Relaxed crystal structures

YNiBi2 (P4/nmm), relaxed in r2SCAN:
{"group": "P4/nmm", "origin": 2, "cell": {"a": 4.521, "c": 9.417}, "sites": [["Y", "2c", 0.25, 0.25, 0.2723], ["Ni", "2b", 0.75, 0.25, 0.5], ["Bi", "2a", 0.75, 0.25, 0], ["Bi", "2c", 0.25, 0.25, 0.6441]]}

LaNiBi2 (P21/m), relaxed in r2SCAN:
{"group": "P2_1/m", "cell": {"a": 4.659, "b": 4.541, "c": 9.992, "beta": 91.77}, "sites": [["La", "2e", 0.237, 0.25, 0.2339], ["Ni", "2e", 0.8217, 0.25, 0.0024], ["Bi", "2e", 0.2966, 0.25, 0.8726], ["Bi", "2e", 0.7526, 0.25, 0.4986]]}

La2NiAu (Amm2), relaxed in r2SCAN:
{"group": "Amm2", "cell": {"a": 4.622, "b": 4.003, "c": 11.045}, "sites": [["La", "2a", 0, 0, 0.14], ["La", "2b", 0.5, 0, 0.8671], ["Ni", "2a", 0, 0, 0.4215], ["Au", "2b", 0.5, 0, 0.5807]]}

La2NiAu (Pmma), relaxed in r2SCAN:
{"group": "Pmma", "cell": {"a": 4.679, "b": 3.929, "c": 11}, "sites": [["La", "2e", 0.25, 0, 0.1527], ["La", "2f", 0.25, 0.5, 0.6199], ["Ni", "2e", 0.25, 0, 0.4262], ["Au", "2f", 0.25, 0.5, 0.9128]]}

La2NiPd (Amm2), no spin, relaxed in r2SCAN:
{"group": "Amm2", "cell": {"a": 4.525, "b": 3.924, "c": 10.928}, "sites": [["La", "2a", 0, 0, 0.138], ["La", "2b", 0.5, 0, 0.868], ["Ni", "2a", 0, 0, 0.4184], ["Pd", "2b", 0.5, 0, 0.5831]]}

La2NiAu (P21/m), relaxed in r2SCAN:
{"group": "P2_1/m", "cell": {"a": 7.979, "b": 4.379, "c": 6.186, "beta": 109.44}, "sites": [["La", "2e", 0.9166, 0.25, 0.7277], ["La", "2e", 0.4442, 0.25, 0.7262], ["Ni", "2e", 0.2945, 0.25, 0.1841], ["Au", "2e", 0.7911, 0.25, 0.1599]]}
